Relaxed structures: Fm-3m BaSe(100) on Fdd2 PtF4(010)

6 cells of BaSe(100) on 5 of PtF4(010), with [01-1] along [103]; the film is strained by +2.0% and −4.4% in the plane and +0.6% along its normal. The learned potential PET-MAD placed the film on the substrate, for up to three pairs of terminations. DFT then relaxed up to 6 Å on each side of the interface, with the rest of the substrate held and the rest of the film rigid, and the same atoms of each slab alone.

The interface (36 Ba, 160 F, 40 Pt and 36 Se atoms), relaxed in r2SCAN+rVV10:
272
Lattice="-8.2273 4.7468 0 -10.4616 -9.4936 0 0 0 53.76" pbc="T T F"
F -14.3 -4.645 7.445
F -8.916 -4.645 7.445
F -11.76 0.102 7.445
F -6.377 0.102 7.445
F -0.994 0.102 7.445
F -17.112 -4.642 8.136
F -11.729 -4.642 8.136
F -6.346 -4.642 8.136
F -9.19 0.105 8.136
F -3.807 0.105 8.136
Pt -10.499 -9.12 9.033
Pt -13.344 -4.373 9.033
Pt -7.96 -4.373 9.033
Pt -10.804 0.374 9.033
Pt -5.421 0.374 9.033
F -13.576 -6.143 9.578
F -8.193 -6.143 9.578
F -11.037 -1.396 9.578
F -5.654 -1.396 9.578
F -8.498 3.351 9.578
F -15.108 -3.901 9.92
F -9.725 -3.901 9.92
F -4.341 -3.901 9.92
F -7.185 0.845 9.92
F -1.802 0.845 9.92
F -10.935 -6.331 10.568
F -13.779 -1.584 10.568
F -8.396 -1.584 10.568
F -3.012 -1.584 10.568
F -5.856 3.162 10.568
F -17.738 -3.938 10.728
F -12.355 -3.938 10.728
F -6.972 -3.938 10.728
F -9.816 0.809 10.728
F -4.433 0.809 10.728
Pt -16.022 -4.694 11.466
Pt -10.639 -4.694 11.466
Pt -5.255 -4.694 11.466
Pt -8.099 0.053 11.466
Pt -2.716 0.053 11.466
F -14.391 -5.293 12.192
F -9.008 -5.293 12.192
F -11.852 -0.546 12.192
F -6.469 -0.546 12.192
F -1.085 -0.546 12.192
F -12.944 -7.621 12.328
F -15.788 -2.874 12.328
F -10.405 -2.874 12.328
F -5.021 -2.874 12.328
F -7.865 1.873 12.328
F -17.043 -5.269 13.047
F -11.66 -5.269 13.047
F -6.277 -5.269 13.047
F -9.121 -0.523 13.047
F -3.738 -0.523 13.047
F -10.291 -7.63 13.094
F -13.135 -2.883 13.094
F -7.752 -2.883 13.094
F -10.596 1.864 13.094
F -5.213 1.864 13.094
Pt -11.899 -7.095 13.903
Pt -14.743 -2.348 13.903
Pt -9.36 -2.348 13.903
Pt -3.976 -2.348 13.903
Pt -6.82 2.399 13.903
F -13.634 -6.418 14.716
F -8.251 -6.418 14.716
F -15.064 -4.027 14.706
F -9.681 -4.027 14.706
F -11.095 -1.671 14.716
F -5.712 -1.671 14.716
F -12.525 0.72 14.706
F -7.142 0.72 14.706
F -1.758 0.72 14.706
F -8.556 3.076 14.716
F -10.943 -6.418 15.489
F -17.756 -4.027 15.499
F -12.373 -4.027 15.499
F -6.989 -4.027 15.499
F -13.787 -1.671 15.489
F -8.403 -1.671 15.489
F -3.02 -1.671 15.489
F -9.833 0.72 15.499
F -4.45 0.72 15.499
F -5.864 3.076 15.489
Pt -14.59 -7.095 16.302
Pt -9.207 -7.095 16.302
Pt -12.051 -2.348 16.302
Pt -6.668 -2.348 16.302
Pt -9.512 2.399 16.302
F -12.958 -7.604 17.104
F -14.369 -5.245 17.115
F -8.986 -5.245 17.115
F -15.802 -2.857 17.104
F -10.419 -2.857 17.104
F -5.036 -2.857 17.104
F -11.83 -0.498 17.115
F -6.446 -0.498 17.115
F -1.063 -0.498 17.115
F -7.88 1.89 17.104
F -10.255 -7.619 17.887
F -17.072 -5.23 17.898
F -11.689 -5.23 17.898
F -6.306 -5.23 17.898
F -13.099 -2.872 17.887
F -7.716 -2.872 17.887
F -9.15 -0.483 17.898
F -3.766 -0.483 17.898
F -10.56 1.875 17.887
F -5.177 1.875 17.887
Pt -10.477 -9.468 18.701
Pt -13.321 -4.722 18.701
Pt -7.938 -4.722 18.701
Pt -10.782 0.025 18.701
Pt -5.398 0.025 18.701
F -13.642 -6.401 19.503
F -8.259 -6.401 19.503
F -15.056 -4.044 19.514
F -9.673 -4.045 19.514
F -11.103 -1.654 19.503
F -5.72 -1.654 19.503
F -12.517 0.702 19.514
F -7.134 0.702 19.514
F -1.751 0.702 19.514
F -8.564 3.093 19.503
F -10.95 -6.401 20.297
F -17.748 -4.044 20.286
F -12.365 -4.045 20.286
F -6.981 -4.045 20.286
F -13.795 -1.654 20.297
F -8.411 -1.654 20.297
F -3.028 -1.654 20.297
F -9.825 0.702 20.286
F -4.442 0.702 20.286
F -5.872 3.093 20.297
Pt -16.012 -4.722 21.099
Pt -10.629 -4.722 21.099
Pt -5.246 -4.722 21.099
Pt -8.09 0.025 21.099
Pt -2.707 0.025 21.099
F -12.898 -7.651 21.916
F -14.423 -5.274 21.928
F -9.033 -5.237 21.944
F -10.369 -2.914 21.937
F -5.027 -2.885 21.909
F -11.88 -0.522 21.927
F -6.472 -0.493 21.878
F -1.118 -0.515 21.942
F -15.806 -2.899 21.964
F -7.848 1.801 22.028
F -16.988 -5.319 22.689
F -11.604 -5.251 22.704
F -6.238 -5.277 22.716
F -9.042 -0.539 22.705
F -3.675 -0.502 22.719
F -13.204 -3.074 22.929
F -10.219 -7.79 22.974
F -10.651 1.634 23.002
F -7.698 -3.067 23.054
F -5.199 1.628 23.085
Pt -4.048 -2.347 23.55
Pt -11.887 -7.158 23.566
Pt -9.384 -2.45 23.617
Pt -14.786 -2.334 23.61
Pt -6.815 2.34 23.714
F -5.798 -1.39 23.999
F -13.74 -6.512 24.096
F -11.267 -1.859 24.121
F -8.662 2.97 24.249
F -8.298 -6.256 24.254
F -12.753 0.604 24.415
F -15.331 -4.094 24.471
F -1.825 0.553 24.573
F -9.867 -4.158 24.816
F -7.452 0.706 24.936
F -10.956 -6.648 25.293
F -8.396 -1.928 25.324
F -3.138 -1.817 25.265
F -13.803 -1.732 25.338
F -5.713 2.99 25.42
Pt -14.452 -5.466 25.608
Pt -12.012 -0.832 25.618
Pt -6.692 -0.95 25.685
F -12.817 -4.451 25.777
Pt -1.369 -0.989 25.785
F -10.327 0.087 25.849
Pt -9.284 -5.724 25.885
F -5.119 0.041 26.194
F -5.887 -2.572 26.364
F -8.019 4.576 26.508
F -7.774 -4.83 26.718
F -13.654 -6.737 26.839
F -8.784 -7.269 26.992
F -11.304 -2.125 26.975
F -15.036 -4.477 27.16
F -2.322 -0.085 27.213
F -12.626 0.157 27.186
F -9.2 2.301 27.168
F -10.32 -5.162 27.421
F -7.504 -0.607 27.427
Ba -12.55 -4.105 28.389
Ba -10.113 0.003 28.427
Ba -4.26 0.989 28.47
Ba -6.327 -3.332 28.708
Ba -8.9 4.083 29.197
Ba -8.909 -6.332 29.423
Se -16.277 -5.969 29.723
Se -9.441 -3.034 29.689
Se -3.538 -2.068 29.686
Se -12.004 -7.117 29.779
Se -13.973 -1.574 29.771
Se -7.066 1.531 29.904
Ba -11.859 -7.288 32.938
Se -8.709 -6.54 32.875
Ba -15.911 -4.981 32.898
Ba -9.727 -3.317 32.854
Ba -3.478 -1.783 32.859
Ba -13.771 -0.983 32.873
Se -8.596 3.811 32.948
Se -6.595 -2.574 32.971
Se -10.654 -0.17 33.017
Ba -7.568 0.6 32.983
Se -12.829 -4.14 33.05
Se -4.468 1.357 33.072
Se -11.814 -7.31 36.26
Ba -8.699 -6.519 36.26
Se -15.927 -4.936 36.26
Ba -12.812 -4.145 36.26
Se -9.698 -3.354 36.26
Ba -6.583 -2.563 36.26
Se -3.468 -1.772 36.26
Se -13.811 -0.981 36.26
Ba -10.697 -0.189 36.26
Se -7.582 0.602 36.26
Ba -4.467 1.393 36.26
Ba -8.581 3.766 36.26
Ba -11.814 -7.31 39.585
Se -8.699 -6.519 39.585
Ba -15.927 -4.936 39.585
Se -12.812 -4.145 39.585
Ba -9.698 -3.354 39.585
Se -6.583 -2.563 39.585
Ba -3.468 -1.772 39.585
Ba -13.811 -0.981 39.585
Se -10.697 -0.189 39.585
Ba -7.582 0.602 39.585
Se -4.467 1.393 39.585
Se -8.581 3.766 39.585
Se -11.811 -7.307 42.911
Ba -8.697 -6.516 42.915
Se -15.924 -4.933 42.911
Ba -12.811 -4.142 42.915
Se -9.695 -3.351 42.911
Ba -6.581 -2.56 42.915
Se -3.465 -1.769 42.911
Se -13.808 -0.977 42.911
Ba -10.695 -0.187 42.915
Se -7.579 0.605 42.911
Ba -4.465 1.396 42.915
Ba -8.579 3.769 42.915
Ba -11.811 -7.308 46.161
Se -8.695 -6.517 46.182
Ba -15.925 -4.935 46.161
Se -12.809 -4.143 46.182
Ba -9.695 -3.353 46.161
Se -6.579 -2.561 46.182
Ba -3.465 -1.77 46.161
Ba -13.809 -0.979 46.161
Se -10.693 -0.188 46.182
Ba -7.579 0.603 46.161
Se -4.463 1.395 46.182
Se -8.577 3.768 46.182

The strained slab of Fm-3m BaSe(100) alone (36 Ba and 36 Se atoms), relaxed in r2SCAN+rVV10:
72
Lattice="-8.2273 4.7468 0 -10.4616 -9.4936 0 0 0 30.24" pbc="T T F"
Se -11.764 -7.297 6.859
Ba -8.65 -6.506 6.881
Se -15.877 -4.921 6.86
Ba -12.763 -4.131 6.878
Se -9.648 -3.34 6.862
Ba -6.53 -2.554 6.881
Se -3.417 -1.758 6.859
Se -13.762 -0.964 6.859
Ba -10.644 -0.179 6.881
Se -7.532 0.616 6.859
Ba -4.416 1.406 6.879
Ba -8.531 3.778 6.88
Ba -11.766 -7.296 10.128
Se -8.651 -6.506 10.132
Ba -15.879 -4.926 10.128
Se -12.764 -4.132 10.131
Ba -9.65 -3.342 10.129
Se -6.535 -2.551 10.132
Ba -3.421 -1.759 10.127
Ba -13.764 -0.969 10.128
Se -10.65 -0.177 10.134
Ba -7.532 0.614 10.126
Se -4.418 1.406 10.131
Se -8.532 3.779 10.132
Se -11.766 -7.297 13.46
Ba -8.651 -6.506 13.46
Se -15.88 -4.924 13.46
Ba -12.765 -4.132 13.46
Se -9.65 -3.341 13.46
Ba -6.535 -2.55 13.46
Se -3.42 -1.759 13.46
Se -13.764 -0.968 13.46
Ba -10.649 -0.177 13.46
Se -7.534 0.614 13.46
Ba -4.419 1.405 13.46
Ba -8.533 3.779 13.46
Ba -11.766 -7.297 16.785
Se -8.651 -6.506 16.785
Ba -15.88 -4.924 16.785
Se -12.765 -4.132 16.785
Ba -9.65 -3.341 16.785
Se -6.535 -2.55 16.785
Ba -3.42 -1.759 16.785
Ba -13.764 -0.968 16.785
Se -10.649 -0.177 16.785
Ba -7.534 0.614 16.785
Se -4.419 1.405 16.785
Se -8.533 3.779 16.785
Se -11.763 -7.294 20.111
Ba -8.65 -6.503 20.114
Se -15.877 -4.921 20.111
Ba -12.763 -4.13 20.114
Se -9.647 -3.338 20.111
Ba -6.534 -2.548 20.114
Se -3.418 -1.756 20.111
Se -13.761 -0.965 20.111
Ba -10.647 -0.174 20.114
Se -7.531 0.617 20.111
Ba -4.418 1.408 20.114
Ba -8.531 3.782 20.114
Ba -11.763 -7.296 23.361
Se -8.648 -6.504 23.381
Ba -15.877 -4.922 23.361
Se -12.761 -4.131 23.381
Ba -9.647 -3.34 23.361
Se -6.532 -2.549 23.381
Ba -3.418 -1.758 23.361
Ba -13.761 -0.967 23.361
Se -10.645 -0.175 23.381
Ba -7.531 0.616 23.361
Se -4.416 1.407 23.381
Se -8.53 3.781 23.381
